Relaxed structures: amorphous As34Sb27Se39

A learned potential made each cell by melting and quenching, and DFT then relaxed it at 0 K.

A cell of the glass, with its volume free (As33Sb27Se38), relaxed in r2SCAN+rVV10:
98
Lattice="14.2042 0 0 0 14.2042 0 0 0 14.2042" pbc="T T T"
Se 2.505 12.957 0.019
Se 0.776 4.398 0.268
Sb 12.367 8.911 0.323
Se 13.292 0.83 0.385
Se 10.9 5.758 0.374
Se 3.815 6.823 0.351
Se 13.53 11.26 0.679
Se 9.235 11.087 0.817
Sb 1.681 10.148 0.904
Sb 1.419 2.015 1.02
Se 0.345 7.797 0.977
Se 7.436 7.64 1.176
As 10.001 0.038 1.298
As 9.186 2.406 1.252
As 7.66 13.543 1.76
Se 6.985 1.722 1.919
Se 5.536 10.789 1.936
Sb 12.56 3.594 2.233
As 4.303 6.913 2.731
Se 11.161 9.031 2.706
Sb 7.863 9.856 2.67
Sb 6.097 4.83 2.815
Sb 10.382 6.551 2.813
Se 3.994 3.284 3.027
As 2.547 5.201 3.234
Sb 1.422 13.311 3.327
Se 4.005 13.955 3.289
Se 0.391 2.414 3.422
Se 10.199 2.892 3.445
Se 1.824 10.732 3.5
Se 12.674 5.731 3.723
Se 12.337 12.613 3.888
Sb 4.944 11.769 4.318
Se 7.521 12.416 4.52
As 1.39 7.689 4.979
Sb 10.783 0.317 5.185
Se 6.543 8.357 5.233
Se 6.521 4.567 5.429
As 2.712 5.643 5.651
Se 12.28 2.31 5.906
Sb 8.228 6.47 5.862
As 3.122 9.196 6.02
Se 10.33 9.986 6.021
Se 1.092 13.518 5.974
Sb 12.578 11.366 6.114
As 4.618 7.248 6.202
As 2.892 0.836 6.481
Se 8.177 0.93 6.804
As 1.637 2.96 6.881
As 14.07 8.09 6.949
Sb 7.969 12.509 7.133
Se 5.368 12.861 7.386
Se 11.426 13.243 7.541
Sb 13.743 1.47 7.869
As 4.994 2.328 8.13
As 1.936 8.814 8.146
As 12.094 5.273 8.23
As 0.209 6.03 8.281
As 10.449 9.167 8.3
As 5.313 6.184 8.352
As 7.969 9.174 8.398
As 7.714 6.699 8.523
As 3.006 3.782 8.822
As 2.06 11.198 8.774
Sb 4.722 10.792 8.857
Sb 3.508 0.313 9.103
Sb 9.065 1.34 9.259
Se 12.532 3.252 9.433
As 6.544 2.457 10.03
Sb 10.629 11.335 10.027
Sb 4.194 7.901 10.125
Se 8.089 13.356 10.08
As 11.215 6.44 10.259
As 0.493 7.408 10.403
As 2.103 2.152 10.473
As 7.535 9.761 10.816
Se 13.077 10.921 10.835
Se 12.47 0.414 10.852
Se 9.872 4.642 11.14
Se 2.459 6.324 11.355
Sb 2.061 10.735 11.415
Se 4.577 11.507 11.394
Sb 5.446 4.465 11.515
As 6.51 7.599 11.553
Sb 6.045 0.443 11.723
Se 9.707 9.523 11.764
Sb 14.158 3.973 11.938
As 13.019 6.433 11.944
As 1.369 13.203 12.167
As 13.096 12.784 12.493
Se 8.315 1.554 12.649
Sb 3.817 2.36 12.563
Sb 11.994 2.143 12.758
Sb 8.81 6.261 12.953
As 9.583 13.721 13.069
Se 6.99 4.457 13.605
As 7.604 12.356 13.748
Sb 5.55 8.661 13.867

A cell of the glass, with its volume free (As35Sb27Se40), relaxed in r2SCAN+rVV10:
102
Lattice="14.3215 0 0 0 14.3215 0 0 0 14.3215" pbc="T T T"
Sb 8.808 5.004 0.186
Sb 13.761 6.585 0.243
Se 11.987 0.227 0.293
As 7.208 12.296 0.294
Se 6.377 1.043 0.564
As 6.737 9.845 0.557
As 11.819 3.169 0.664
Se 2.403 8.883 1.358
Se 10.401 11.237 1.365
Sb 4.127 14.036 1.428
As 13.926 0.096 1.627
Se 11.795 5.416 1.657
Sb 9.092 8.982 1.688
Se 12.909 8.537 1.795
Se 2.916 3.047 2.045
As 9.561 0.394 2.224
As 13.369 2.379 2.432
As 10.002 2.821 2.352
As 5.994 12.458 2.47
As 6.369 2.414 2.558
As 5.506 9.989 2.667
Sb 3.227 6.934 2.765
Se 8.156 6.23 2.888
Se 2.177 12.583 3.034
Se 0.757 5.982 3.051
As 4.215 1.53 3.436
As 7.464 0.488 3.627
As 12.977 13.236 3.62
Sb 1.115 3.529 3.807
Sb 1.266 9.992 3.77
As 7.677 9.657 3.963
As 11.687 2.487 4.22
As 10.92 0.121 4.284
As 8.694 11.905 4.272
Sb 10.303 6.122 4.469
Sb 6.665 4.878 4.906
Se 3.004 8.423 4.925
Sb 10.929 10.558 4.88
Se 14.06 0.263 5.305
Se 13.428 8.776 5.328
Sb 2.163 13.571 5.401
Se 5.966 7.217 5.71
Se 5.279 12.203 5.849
Se 7.912 0.968 5.95
Se 8.984 4.568 6.097
As 9.77 8.264 6.087
Sb 0.701 6.639 6.383
Se 1.692 11.158 6.375
Se 2.427 4.384 6.636
Sb 7.751 12.738 6.645
Se 11.766 11.812 6.948
Se 12.505 5.677 7.123
Se 5.985 3.965 7.57
Sb 13.679 10 7.611
Sb 4.651 10.371 7.631
Sb 4.9 1.567 7.682
Sb 7.819 7.36 7.804
As 11.544 7.792 7.822
Sb 4.076 5.822 7.993
Se 7.277 9.928 8.133
Se 10.666 2.319 8.355
Se 1.485 7.817 8.53
As 2.269 13.489 8.886
Se 6.784 0.89 9.334
Sb 2.478 1.816 9.28
Sb 12.108 0.382 9.374
Se 10.068 7.252 9.588
As 4.342 12.245 9.592
As 10.404 10.814 9.85
Sb 11.654 3.995 10.071
As 9.869 13.279 10.101
As 7.684 4.601 10.415
Se 4.102 4.663 10.415
Se 12.648 10.697 10.645
Se 0.666 5.233 10.734
Sb 7.082 11.536 10.88
As 13.452 7.404 11.037
As 2.852 10.825 10.978
As 1.216 12.731 10.983
Se 5.971 9.14 11.086
As 6.669 2.43 11.243
Se 12.706 1.95 11.395
Sb 2.728 6.702 11.574
As 9.568 4.02 11.883
Sb 3.231 1.954 12.042
Se 8.86 1.736 12.068
As 6.455 5.998 12.118
As 9.296 10.581 12.104
Sb 12.67 12.999 12.357
Se 0.562 8.48 12.588
As 9.965 12.9 12.554
Se 11.901 6.626 12.666
As 5.615 12.782 12.818
Se 1.962 14.114 12.83
Sb 1.02 3.685 12.915
Se 8.429 7.141 13.063
As 4.979 9.029 13.257
As 3.772 11.206 13.256
Se 2.869 5.356 13.8
Se 6.335 4.374 13.923
Sb 12.079 9.926 14.106
Se 13.995 11.658 14.194

A cell of the glass, with its volume free (As33Sb27Se38), relaxed in r2SCAN+rVV10:
98
Lattice="14.1233 0 0 0 14.1233 0 0 0 14.1233" pbc="T T T"
Sb 3.091 12.091 0.303
As 2.117 1.43 0.378
As 12.444 5.607 0.367
Se 2.811 6.408 0.621
Se 4.528 9.919 0.638
Se 12.651 9.755 0.687
Sb 0.315 3.39 0.899
As 5.265 13.929 0.973
Sb 11.258 1.149 1.216
Sb 11.029 7.796 1.349
As 7.088 12.441 1.608
Se 6.349 6.941 1.841
Sb 0.824 9.205 1.77
As 7.681 3.526 1.909
Se 4.003 2.968 2.116
As 1.053 0.213 2.35
As 5.801 10.572 2.541
Se 11.405 12.93 2.464
As 8.941 5.532 2.603
Sb 2.351 4.924 2.8
As 9.539 2.172 2.935
Se 13.564 1.883 3.149
Se 14.068 7.116 3.197
Se 9.181 10.163 3.516
As 10.832 4.151 3.62
As 7.385 13.681 3.712
Sb 3.256 1.092 3.771
Se 0.722 10.868 3.796
Sb 4.631 6.467 3.942
As 4.22 11.736 4.064
As 12.6 10.265 4.306
Sb 9.716 12.553 4.445
As 5.998 4.316 4.719
Se 3.971 9.472 4.816
As 7.989 5.812 4.886
Sb 13.344 14.024 5.124
Se 11.014 7.326 5.18
Sb 7.297 9.598 5.248
As 13.298 8.095 5.273
As 6.255 12.187 5.372
Se 2.089 2.657 5.488
As 9.565 4.037 5.733
Se 11.104 1.168 5.822
Se 13.402 4.514 6.206
Se 7.484 1.618 6.379
As 12.285 11.505 6.46
Se 3.109 6.007 6.588
As 0.987 0.966 6.881
Sb 11.219 5.598 7.149
Sb 5.385 0.288 7.182
Sb 5.385 5.012 7.27
Sb 3.078 8.998 7.409
Se 8.699 10.689 7.399
Se 0.236 11.146 7.606
Sb 12.903 2.407 7.686
Sb 11.009 9.437 7.815
Se 5.554 8.223 7.891
Sb 9.283 0.585 8.011
Se 4.339 2.744 8.347
Se 3.236 11.377 8.789
Se 8.761 7.284 8.895
Se 9.892 2.691 9.275
Se 12.514 13.979 9.293
Se 6.44 13.696 9.373
Sb 7.278 9.367 9.479
As 0.484 5.291 9.608
Se 14.116 8.454 9.881
As 2.361 8.011 10.05
Se 11.165 10.536 10.136
Sb 13.52 11.686 10.089
Sb 6.192 2.503 10.232
Se 0.276 2.972 10.176
Se 5.865 5.145 10.624
As 4.644 10.736 10.596
Sb 2.7 0.469 10.808
As 2.578 5.686 10.789
As 12.925 6.608 10.936
Sb 8.3 6.001 11.164
Sb 10.971 0.481 11.37
As 3.273 9.158 12.047
As 4.163 12.696 12.024
As 6.531 7.771 12.149
As 4.44 1.993 12.238
Se 7.982 11.15 12.261
Sb 12.979 2.462 12.49
Se 0.898 0.145 12.687
Se 11.262 4.477 12.702
Se 1.461 10.499 12.721
As 5.969 0.069 12.784
Se 12.052 12.631 12.787
As 1.54 5.202 13.067
As 14.002 7.002 13.115
Se 9.962 8.112 13.129
Se 7.799 3.859 13.646
Sb 5.732 5.623 13.746
As 7.858 9.189 13.7
Se 9.107 0.401 13.884
Sb 9.799 12.008 14.071

A cell of the glass, with its volume free (As35Sb27Se40), relaxed in r2SCAN+rVV10:
102
Lattice="14.4132 0 0 0 14.4132 0 0 0 14.4132" pbc="T T T"
Se 7.082 7.217 0.005
Se 0.727 10.352 0.29
As 8.163 3.559 0.61
Se 1.318 14.015 0.832
As 7.854 0.026 0.925
As 4.307 4.462 1.102
Sb 11.076 6.877 1.065
As 5.499 0.802 1.279
Sb 4.904 7.091 1.427
Sb 7.588 11.864 1.647
Se 10.182 11.779 1.652
Se 4.294 11.094 1.835
As 10.021 2.456 1.892
Sb 8.445 5.919 1.875
As 6.169 3.109 2.037
As 12.388 4.755 2.179
Sb 14.261 1.222 2.266
As 14.242 7.938 2.346
Sb 1.749 11.065 2.579
As 10.83 13.7 2.973
As 8.759 0.708 3.115
Se 1.989 2.33 3.131
As 10.828 8.339 3.33
Se 1.97 8.527 3.326
As 12.897 9.68 3.467
As 10.451 4.199 3.624
Se 6.772 8.878 3.565
As 13.775 5.973 3.815
Se 7.179 12.282 4.219
Sb 5.062 10.762 4.307
Se 13.971 13.951 4.286
Sb 6.264 6.121 4.69
As 5.438 0.65 4.773
As 11.794 6.792 5.023
Se 10.548 12.44 5.005
Se 3.527 13.589 5.047
As 4.576 2.894 5.371
Se 13.779 3.255 5.386
Sb 1.16 1.204 5.483
Sb 11.356 2.565 5.606
Sb 8.411 9.345 5.569
Se 6.819 3.654 5.653
As 13.402 8.598 5.679
Se 0.983 10.96 5.936
Se 8.442 6.719 5.991
Se 4.506 6.85 6.481
As 6.467 14.141 6.844
Se 8.401 1.135 7.01
Sb 10.577 13.997 7.079
Se 11.948 9.757 7.151
As 1.839 5.19 7.445
Se 6.591 9.856 7.42
As 3.508 2.28 7.504
Sb 13.662 11.882 7.576
Sb 3.271 13.004 7.677
Se 10.779 4.01 7.752
As 12.653 5.518 7.779
Sb 2.504 9.388 7.81
Se 1.064 14.14 8.219
Sb 5.772 5.334 8.278
Se 9.501 12.096 8.438
As 4.927 0.558 8.565
As 14.387 3.928 8.572
Se 1.238 7.219 8.648
Sb 8 8.24 9.045
As 3.486 4.194 9.051
Se 0.533 10.3 9.43
Se 11.969 0.512 9.935
Sb 12.264 7.304 9.874
Sb 9.188 1.939 10.089
Se 6.674 2.987 10.229
Se 4.02 9.53 10.276
Sb 11.42 12.25 10.272
Sb 5.81 11.492 10.392
Sb 5.8 7.056 10.586
As 0.631 4.785 10.786
Se 8.309 10.184 10.827
Se 9.888 6.602 10.861
Se 3.41 13.016 11.011
Se 8.114 14.218 11.203
Se 2.19 1.566 11.408
Sb 1.86 10.95 11.644
As 12.982 5.617 11.814
As 0.057 2.682 11.858
Se 14.274 12.79 11.873
Sb 7.094 4.826 12.035
Se 11.879 9.771 12.136
As 9.834 13.085 12.347
Se 10.19 2.808 12.38
As 2.859 6.122 12.439
Sb 11.663 0.722 12.54
Sb 9.739 8.614 12.623
Se 5.993 11.539 12.992
As 4.557 4.374 13.093
As 5.301 0.846 13.18
Se 14.142 7.236 13.183
As 3.228 2.184 13.409
As 4.114 13.053 13.353
Se 3.516 8.004 13.853
Se 0.222 3.509 14.109
As 1.267 5.701 14.318
Sb 13.772 12.541 14.378

A cell of the glass, with its volume free (As33Sb27Se38), relaxed in r2SCAN+rVV10:
98
Lattice="14.1646 0 0 0 14.1646 0 0 0 14.1646" pbc="T T T"
Sb 3.22 14.138 0.159
As 6.274 8.828 0.351
As 10.781 0.895 0.493
Sb 13.912 12.829 0.506
As 5.569 2.988 0.722
Sb 0.25 3.146 0.723
As 8.047 2.992 0.828
Se 0.518 6.627 0.801
Se 4.352 11.892 0.847
Sb 10.938 5.358 0.906
As 7.761 7.005 1.024
Sb 7.652 11.164 1.01
Sb 11.415 9.106 1.218
As 8.433 0.578 1.39
Se 11.6 13.122 1.686
Se 4.963 0.952 1.849
Se 11.631 2.561 2.018
Se 1.46 14.036 2.093
Se 13.975 10.496 2.238
As 9.421 10.061 2.733
Sb 5.475 4.684 2.831
As 12.033 6.99 2.766
Se 2.725 8.299 3.133
Se 2.97 4.242 3.232
As 8.082 8.085 3.218
As 9.728 4.456 4.005
Se 6.167 11.788 3.999
Sb 3.38 11.41 4.166
Se 6.367 2.738 4.304
As 0.606 8.016 4.313
Sb 11.891 1.386 4.408
As 0.306 11.612 4.379
Se 9.313 0.873 4.528
Sb 3.264 1.945 4.515
Sb 10.075 7.02 4.62
Se 0.767 2.13 5.037
Sb 11.741 11.616 4.962
As 3.941 7.613 5.125
Se 11.754 3.911 5.204
As 1.86 6.24 5.609
Sb 8.145 3.677 5.99
Sb 6.875 10.4 6.026
Se 3.358 13.288 6.001
As 0.509 9.794 6.088
Se 6.876 5.92 6.301
Se 3.633 9.74 6.258
Se 12.217 9.372 6.352
Sb 0.861 13.957 6.537
Se 9.169 11.671 6.646
As 6.413 0.009 6.679
Se 11.996 13.348 6.792
Sb 9.116 0.162 7.026
Se 3.752 2.644 7.295
Se 1.258 6.81 7.87
As 13.898 4.912 8.025
Se 8.935 8.309 8.04
As 6.2 12.086 8.003
As 1.53 1.925 8.233
As 11.698 6.104 8.179
As 5.351 1.218 8.57
Se 0.595 12.045 8.732
Sb 7.401 6.365 8.802
Se 5.135 7.693 8.931
Se 10.559 4.206 9.064
Se 6.938 2.866 9.247
Sb 11.761 10.713 9.152
Se 12.646 1.182 9.267
As 4.159 12.589 9.328
As 13.626 8.851 9.741
Sb 2.642 10.385 9.696
As 9.996 8.842 10.14
Sb 7.568 11.147 10.219
Se 9.205 13.207 10.196
Se 2.324 1.103 10.315
Sb 3.933 5.778 10.267
Se 0.12 4.642 10.387
As 11.896 7.188 10.387
Sb 0.127 13.805 10.723
Sb 12.237 3.156 10.908
As 5.45 12.282 11.463
Sb 5.831 2.812 11.648
As 4.719 9.898 11.664
Se 12.138 11.661 11.685
Se 2.367 7.235 11.767
As 1.74 11.371 12.044
Se 5.819 5.46 12.076
As 6.623 8.498 12.142
Sb 13.773 9.741 12.258
As 8.299 2.406 12.572
As 9.596 13.196 12.554
Se 8.97 10.862 12.909
Se 2.316 3.59 13.221
As 7.507 0.133 13.283
Se 13.796 1.168 13.282
As 13.227 5.236 13.606
Se 9.727 7.494 13.812
Sb 3.132 9.914 13.795
Sb 2.881 5.968 14.038

A cell of the glass, with its volume free (As35Sb27Se40), relaxed in r2SCAN+rVV10:
102
Lattice="14.3993 0 0 0 14.3993 0 0 0 14.3993" pbc="T T T"
As 3.9 7.129 0.098
Sb 11.868 7.687 0.062
As 9.409 0.948 0.216
Se 12.218 10.876 0.326
Se 9.603 4.735 0.414
Sb 7.382 2.655 0.646
Sb 11.151 13.207 1.246
Sb 12.051 3.727 1.341
As 6.756 6.696 1.273
Sb 0.189 10.412 1.257
Se 6.251 0.42 1.581
Se 1.308 4.688 1.57
Se 2.67 12.881 1.681
Sb 2.323 1.049 1.84
As 13.929 1.348 1.803
As 7.025 11.088 1.789
As 5.327 4.76 2.001
As 2.333 6.844 2.035
As 9.037 6.301 2.16
Se 8.998 9.906 2.379
As 10.879 2.046 3.099
As 5.254 9.883 3.07
As 12.442 0.076 3.3
As 6.833 3.261 3.251
As 6.118 7.615 3.482
Se 13.129 9.539 3.478
As 8.904 4.428 3.749
As 4.12 6.126 3.687
Sb 13.101 6.889 3.663
As 6.635 12.663 3.692
As 9.042 13.261 3.861
Se 2.902 1.281 4.292
Se 2.498 9.866 4.275
Sb 2.878 12.609 4.296
Sb 1.475 4.193 4.84
Se 0.307 12.717 4.876
As 8.711 1.029 5.018
Se 10.946 7.095 4.991
Sb 8.68 9.53 4.979
Se 14.049 2.295 5.213
As 11.792 3.14 5.163
As 6.271 10.706 5.194
Se 0.277 6.436 5.642
Sb 0.325 10.219 5.584
As 9.897 11.862 5.668
Se 8.632 5.264 5.988
As 10.89 1.079 6.312
Sb 6.141 4.933 6.523
Se 7.219 0.238 6.751
Se 2.729 4.425 7.166
Se 2.751 11.666 7.495
Sb 8.007 12.187 7.524
Se 5.902 7.263 7.635
Sb 11.583 7.739 7.608
Se 1.662 0.53 7.676
Sb 4.094 1.811 8.016
Se 10.212 2.606 8.079
Se 9.454 9.325 8.062
Se 1.793 8.47 8.517
Sb 4.081 9.707 8.618
Se 6.396 3.625 8.829
Se 10.45 5.907 8.845
As 12.76 14.241 8.807
As 0.012 1.713 8.99
Se 13.833 5.716 9.202
Sb 2.024 5.943 9.196
Se 5.057 14.025 9.242
Sb 8.148 1.613 9.312
Se 13.967 12.137 9.253
Se 9.694 13.096 9.335
Sb 7.704 7.679 9.645
Sb 2.531 13.157 9.646
Se 3.145 2.657 10.312
Se 7.174 10.157 10.527
As 12.533 8.931 10.573
Sb 9.623 10.891 10.72
Se 3.943 10.989 10.939
Sb 11.458 2.986 11.015
As 12.268 0.366 11.158
As 4.483 5.596 11.217
As 13.937 6.981 11.281
As 0.303 1.019 11.379
Se 8.945 3.191 11.357
Sb 5.324 1.845 11.493
Se 5.565 7.659 11.578
Sb 12.977 11.406 11.678
As 10.741 8.104 12.055
Sb 2.104 9.527 12.121
As 11.973 5.949 12.396
Se 0.178 3.212 12.503
As 8.334 14.239 12.64
As 2.524 6.129 12.71
Se 5.688 4.18 12.795
Se 0.911 11.717 12.907
Se 3.919 0.281 12.979
Se 9.177 12.041 13.125
As 11.458 2.062 13.714
Sb 2.495 3.676 13.797
Sb 6.003 13.33 13.893
As 13.031 0.192 14.205
Se 3.443 9.51 14.344
Se 0.036 8.136 14.353
